Relaxed structures from a DFT study of these cases:
- a parallel bilayer of InSe in AbbA BccB stacking; under a vertical pressure of 8 GPa, sites lettered from the bottom, anions in capitals
- a parallel bilayer of InSe midway between AbbA BccB and AbbA CaaC stacking; under a vertical pressure of 8 GPa, sites lettered from the bottom, anions in capitals
- a parallel bilayer of InSe in AbbA AbbA stacking; under a vertical pressure of 8 GPa, sites lettered from the bottom, anions in capitals
- a parallel bilayer of InSe sliding from AbbA BccB to AbbA CaaC stacking; under a vertical pressure of 8 GPa, sites lettered from the bottom, anions in capitals
- a parallel bilayer of InSe with its upper layer shifted 1/6 of the cell's long diagonal from AbbA AbbA stacking; under a vertical pressure of 8 GPa, sites lettered from the bottom, anions in capitals
- a parallel bilayer of InSe with its upper layer shifted 5/12 of the cell's long diagonal from AbbA AbbA stacking; under a vertical pressure of 8 GPa, sites lettered from the bottom, anions in capitals

They can include metastable forms, forms that only their symmetry keeps from distorting, and reference structures, such as a clean host or a free molecule. Many lattices were held, and may come from another functional.

A free-standing sheet (4 In and 4 Se atoms), relaxed in r2SCAN+rVV10 under a vertical pressure of 8 GPa:
8
Lattice="3.4685 -2.0026 0 3.4685 2.0026 0 0 0 28" pbc="T T F"
Se 0 0 7.327
In 2.312 0 8.513
In 2.312 0 11.201
Se 0 0 12.41
Se 0 0 15.59
In 2.312 0 16.799
In 2.312 0 19.487
Se 0 0 20.673

A free-standing sheet (4 In and 4 Se atoms), relaxed in r2SCAN+rVV10 with the layers' lateral shift held under a vertical pressure of 8 GPa:
8
Lattice="3.4685 -2.0026 0 3.4685 2.0026 0 0 0 28" pbc="T T F"
Se 0.264 0 7.639
In 2.595 0 8.832
In 2.048 0 11.476
Se 6.654 0 12.688
Se 1.402 0 15.309
In 3.693 0 16.518
In 3.228 0 19.174
Se 0.926 0 20.364

A free-standing sheet (4 In and 4 Se atoms), relaxed in r2SCAN+rVV10 under a vertical pressure of 8 GPa:
8
Lattice="3.4685 -2.0026 0 3.4685 2.0026 0 0 0 28" pbc="T T F"
Se 0 0 7.703
In 2.312 0 8.889
In 2.312 0 11.577
Se 0 0 12.782
Se 2.312 0 15.223
In 4.625 0 16.422
In 4.625 0 19.108
Se 2.312 0 20.294

A free-standing sheet (4 In and 4 Se atoms), relaxed in r2SCAN+rVV10 with the layers' lateral shift held under a vertical pressure of 8 GPa:
8
Lattice="3.4685 -2.0026 0 3.4685 2.0026 0 0 0 28" pbc="T T F"
Se 6.834 0 7.686
In 2.203 0 8.873
In 2.419 0 11.553
Se 0.106 0 12.759
Se 2.809 0 15.243
In 5.135 0 16.444
In 5.28 0 19.128
Se 2.963 0 20.314

A free-standing sheet (4 In and 4 Se atoms), relaxed in r2SCAN+rVV10 with the layers' lateral shift held under a vertical pressure of 8 GPa:
8
Lattice="3.4685 -2.0026 0 3.4685 2.0026 0 0 0 28" pbc="T T F"
Se 6.913 0 7.638
In 2.286 0 8.824
In 2.344 0 11.511
Se 0.02 0 12.716
Se 3.488 0 15.284
In 5.812 0 16.489
In 5.754 0 19.176
Se 3.444 0 20.362

A free-standing sheet (2 In and 2 Se atoms), relaxed in r2SCAN+rVV10:
4
Lattice="3.4442 -2.0026 0 3.4442 2.0026 0 0 0 20" pbc="T T F"
Se 6.885 0 7.319
In 2.299 0 8.607
In 2.299 0 11.393
Se 6.885 0 12.681

A free-standing sheet (2 In and 2 Se atoms), relaxed in r2SCAN+rVV10:
4
Lattice="3.4928 -2.0026 0 3.4928 2.0026 0 0 0 20" pbc="T T F"
Se 0.003 0 7.334
In 2.326 0 8.606
In 2.326 0 11.394
Se 0.003 0 12.666

A free-standing sheet (4 In and 4 Se atoms), relaxed in rev-vdW-DF2 under a vertical pressure of 8 GPa:
8
Lattice="3.4942 -2.0174 0 3.4942 2.0174 0 0 0 29" pbc="T T F"
Se 0 0 7.832
In 2.329 0 9.024
In 2.329 0 11.717
Se 0 0 12.94
Se 0 0 16.06
In 2.329 0 17.283
In 2.329 0 19.976
Se 0 0 21.168

A free-standing sheet (4 In and 4 Se atoms), relaxed in rev-vdW-DF2 with the layers' lateral shift held under a vertical pressure of 8 GPa:
8
Lattice="3.4942 -2.0174 0 3.4942 2.0174 0 0 0 29" pbc="T T F"
Se 0.333 0 8.209
In 2.688 0 9.413
In 1.993 0 12.031
Se 6.633 0 13.263
Se 1.466 0 15.732
In 3.777 0 16.956
In 3.195 0 19.597
Se 0.88 0 20.797

A free-standing sheet (4 In and 4 Se atoms), relaxed in rev-vdW-DF2 under a vertical pressure of 8 GPa:
8
Lattice="3.4942 -2.0174 0 3.4942 2.0174 0 0 0 29" pbc="T T F"
Se 0 0 8.223
In 2.329 0 9.417
In 2.329 0 12.109
Se 0 0 13.33
Se 2.329 0 15.677
In 4.659 0 16.889
In 4.659 0 19.579
Se 2.329 0 20.774

A free-standing sheet (4 In and 4 Se atoms), relaxed in rev-vdW-DF2 with the layers' lateral shift held under a vertical pressure of 8 GPa:
8
Lattice="3.4942 -2.0174 0 3.4942 2.0174 0 0 0 29" pbc="T T F"
Se 6.854 0 8.213
In 2.186 0 9.409
In 2.47 0 12.088
Se 0.137 0 13.311
Se 2.808 0 15.692
In 5.151 0 16.907
In 5.342 0 19.592
Se 3.006 0 20.787

A free-standing sheet (4 In and 4 Se atoms), relaxed in rev-vdW-DF2 with the layers' lateral shift held under a vertical pressure of 8 GPa:
8
Lattice="3.4942 -2.0174 0 3.4942 2.0174 0 0 0 29" pbc="T T F"
Se 6.956 0 8.154
In 2.294 0 9.348
In 2.37 0 12.039
Se 0.027 0 13.259
Se 3.521 0 15.741
In 5.864 0 16.961
In 5.788 0 19.652
Se 3.462 0 20.846

A free-standing sheet (2 In and 2 Se atoms), relaxed in rev-vdW-DF2:
4
Lattice="3.4697 -2.0174 0 3.4697 2.0174 0 0 0 20" pbc="T T F"
Se 6.936 0 7.292
In 2.316 0 8.599
In 2.316 0 11.401
Se 6.936 0 12.708

A free-standing sheet (2 In and 2 Se atoms), relaxed in rev-vdW-DF2:
4
Lattice="3.5186 -2.0174 0 3.5186 2.0174 0 0 0 20" pbc="T T F"
Se 0.003 0 7.307
In 2.343 0 8.598
In 2.343 0 11.402
Se 0.003 0 12.693

A free-standing sheet (4 In and 4 Se atoms), relaxed in optB86b-vdW under a vertical pressure of 8 GPa:
8
Lattice="3.4831 -2.011 0 3.4831 2.011 0 0 0 29" pbc="T T F"
Se 0 0 7.82
In 2.322 0 9.021
In 2.322 0 11.71
Se 0 0 12.94
Se 0 0 16.06
In 2.322 0 17.29
In 2.322 0 19.979
Se 0 0 21.18

A free-standing sheet (4 In and 4 Se atoms), relaxed in optB86b-vdW with the layers' lateral shift held under a vertical pressure of 8 GPa:
8
Lattice="3.4831 -2.011 0 3.4831 2.011 0 0 0 29" pbc="T T F"
Se 0.335 0 8.198
In 2.684 0 9.41
In 1.982 0 12.024
Se 6.609 0 13.262
Se 1.465 0 15.733
In 3.77 0 16.964
In 3.18 0 19.6
Se 0.873 0 20.808

A free-standing sheet (4 In and 4 Se atoms), relaxed in optB86b-vdW under a vertical pressure of 8 GPa:
8
Lattice="3.4831 -2.011 0 3.4831 2.011 0 0 0 29" pbc="T T F"
Se 0 0 8.209
In 2.322 0 9.412
In 2.322 0 12.1
Se 0 0 13.328
Se 2.322 0 15.68
In 4.644 0 16.899
In 4.644 0 19.585
Se 2.322 0 20.788

A free-standing sheet (4 In and 4 Se atoms), relaxed in optB86b-vdW with the layers' lateral shift held under a vertical pressure of 8 GPa:
8
Lattice="3.4831 -2.011 0 3.4831 2.011 0 0 0 29" pbc="T T F"
Se 6.83 0 8.201
In 2.176 0 9.404
In 2.465 0 12.079
Se 0.139 0 13.309
Se 2.797 0 15.694
In 5.132 0 16.916
In 5.327 0 19.597
Se 2.998 0 20.8

A free-standing sheet (4 In and 4 Se atoms), relaxed in optB86b-vdW with the layers' lateral shift held under a vertical pressure of 8 GPa:
8
Lattice="3.4831 -2.011 0 3.4831 2.011 0 0 0 29" pbc="T T F"
Se 6.934 0 8.141
In 2.287 0 9.343
In 2.362 0 12.029
Se 0.027 0 13.256
Se 3.51 0 15.744
In 5.846 0 16.971
In 5.77 0 19.657
Se 3.451 0 20.859

A free-standing sheet (2 In and 2 Se atoms), relaxed in optB86b-vdW:
4
Lattice="3.4587 -2.011 0 3.4587 2.011 0 0 0 20" pbc="T T F"
Se 6.914 0 7.29
In 2.309 0 8.602
In 2.309 0 11.398
Se 6.914 0 12.71

A free-standing sheet (2 In and 2 Se atoms), relaxed in optB86b-vdW:
4
Lattice="3.5075 -2.011 0 3.5075 2.011 0 0 0 20" pbc="T T F"
Se 0.003 0 7.305
In 2.335 0 8.601
In 2.335 0 11.399
Se 0.003 0 12.695

A free-standing sheet (4 In and 4 Se atoms), relaxed in LDA under a vertical pressure of 8 GPa:
8
Lattice="3.422 -1.9757 0 3.422 1.9757 0 0 0 28" pbc="T T F"
Se 0 0 7.4
In 2.281 0 8.59
In 2.281 0 11.239
Se 0 0 12.459
Se 0 0 15.541
In 2.281 0 16.761
In 2.281 0 19.41
Se 0 0 20.6

A free-standing sheet (4 In and 4 Se atoms), relaxed in LDA with the layers' lateral shift held under a vertical pressure of 8 GPa:
8
Lattice="3.422 -1.9757 0 3.422 1.9757 0 0 0 28" pbc="T T F"
Se 0.313 0 7.767
In 2.617 0 8.967
In 1.966 0 11.55
Se 6.511 0 12.78
Se 1.425 0 15.216
In 3.686 0 16.439
In 3.141 0 19.042
Se 0.873 0 20.239

A free-standing sheet (4 In and 4 Se atoms), relaxed in LDA under a vertical pressure of 8 GPa:
8
Lattice="3.422 -1.9757 0 3.422 1.9757 0 0 0 28" pbc="T T F"
Se 0 0 7.794
In 2.281 0 8.986
In 2.281 0 11.634
Se 0 0 12.855
Se 2.281 0 15.152
In 4.563 0 16.365
In 4.563 0 19.011
Se 2.281 0 20.203

A free-standing sheet (4 In and 4 Se atoms), relaxed in LDA with the layers' lateral shift held under a vertical pressure of 8 GPa:
8
Lattice="3.422 -1.9757 0 3.422 1.9757 0 0 0 28" pbc="T T F"
Se 6.719 0 7.783
In 2.148 0 8.976
In 2.412 0 11.612
Se 0.128 0 12.834
Se 2.757 0 15.168
In 5.052 0 16.383
In 5.223 0 19.026
Se 2.937 0 20.218

A free-standing sheet (4 In and 4 Se atoms), relaxed in LDA with the layers' lateral shift held under a vertical pressure of 8 GPa:
8
Lattice="3.422 -1.9757 0 3.422 1.9757 0 0 0 28" pbc="T T F"
Se 6.814 0 7.724
In 2.249 0 8.916
In 2.319 0 11.563
Se 0.025 0 12.783
Se 3.447 0 15.217
In 5.741 0 16.437
In 5.671 0 19.084
Se 3.392 0 20.276

A free-standing sheet (2 In and 2 Se atoms), relaxed in LDA:
4
Lattice="3.398 -1.9757 0 3.398 1.9757 0 0 0 20" pbc="T T F"
Se 6.793 0 7.34
In 2.268 0 8.63
In 2.268 0 11.37
Se 6.793 0 12.66

A free-standing sheet (2 In and 2 Se atoms), relaxed in LDA:
4
Lattice="3.4459 -1.9757 0 3.4459 1.9757 0 0 0 20" pbc="T T F"
Se 0.003 0 7.355
In 2.294 0 8.629
In 2.294 0 11.371
Se 0.003 0 12.645

A free-standing sheet (4 In and 4 Se atoms), relaxed in r2SCAN+rVV10 with the layers' lateral shift held under a vertical pressure of 8 GPa:
8
Lattice="3.4685 -2.0026 0 3.4685 2.0026 0 0 0 28" pbc="T T F"
Se 3.446 1.859 7.632
In 2.287 -0.153 8.82
In 2.341 0.143 11.493
Se 3.488 -1.849 12.701
Se 3.488 0.347 15.299
In 5.809 0.358 16.507
In 5.755 0.653 19.18
Se 3.446 0.644 20.368
